Relaxed crystal structures

Pa2AuAl3 (P63/mmc), relaxed in r2SCAN:
{"group": "P6_3/mmc", "cell": {"a": 5.636, "c": 8.485}, "sites": [["Pa", "4f", "1/3", "2/3", 0.0893], ["Au", "2a", 0, 0, 0], ["Al", "6h", 0.8274, 0.6548, 0.25]]}

PaAl4 (Imma), relaxed in r2SCAN:
{"group": "Imma", "cell": {"a": 4.37, "b": 6.333, "c": 13.635}, "sites": [["Pa", "4e", 0, 0.25, 0.3835], ["Al", "4a", 0, 0, 0], ["Al", "4e", 0, 0.25, 0.6107], ["Al", "8h", 0, 0.0363, 0.8018]]}

Pa4Al3 (P6/mmm), relaxed in r2SCAN:
{"group": "P6/mmm", "cell": {"a": 5.466, "c": 5.932}, "sites": [["Pa", "2c", "1/3", "2/3", 0], ["Pa", "2e", 0, 0, 0.2291], ["Al", "3g", 0.5, 0, 0.5]]}

PaAl3 (P63/mmc), relaxed in r2SCAN:
{"group": "P6_3/mmc", "cell": {"a": 6.283, "c": 4.545}, "sites": [["Pa", "2c", "1/3", "2/3", 0.25], ["Al", "6h", 0.8531, 0.7062, 0.25]]}

Au2Al (Pnnm), relaxed in r2SCAN:
{"group": "Pnnm", "cell": {"a": 8.924, "b": 17.114, "c": 3.225}, "sites": [["Au", "4g", 0.3264, 0.4046, 0], ["Au", "4g", 0.3306, 0.7871, 0], ["Au", "4g", 0.3446, 0.0143, 0], ["Au", "4g", 0.3615, 0.1863, 0], ["Au", "4g", 0.3652, 0.6068, 0], ["Al", "2a", 0, 0, 0], ["Al", "4g", 0.0218, 0.7981, 0], ["Al", "4g", 0.0296, 0.4015, 0]]}

Au4Al (P213), relaxed in r2SCAN:
{"group": "P2_13", "cell": {"a": 6.977}, "sites": [["Au", "4a", 0.0666, 0.0666, 0.0666], ["Au", "12b", 0.0346, 0.8628, 0.6984], ["Al", "4a", 0.686, 0.686, 0.686]]}

Au5Al4 (Immm), relaxed in r2SCAN:
{"group": "Immm", "cell": {"a": 3.274, "b": 8.279, "c": 10.952}, "sites": [["Au", "2a", 0, 0, 0], ["Au", "4g", 0, 0.3359, 0], ["Au", "4i", 0, 0, 0.2931], ["Al", "8l", 0, 0.3177, 0.3453]]}

Au5Al (C2/m), relaxed in r2SCAN:
{"group": "C2/m", "cell": {"a": 9.952, "b": 3.13, "c": 7.169, "beta": 113.21}, "sites": [["Au", "2a", 0, 0, 0], ["Au", "4i", 0.3252, 0, 0.188], ["Au", "4i", 0.3579, 0, 0.6505], ["Al", "2c", 0, 0, 0.5]]}
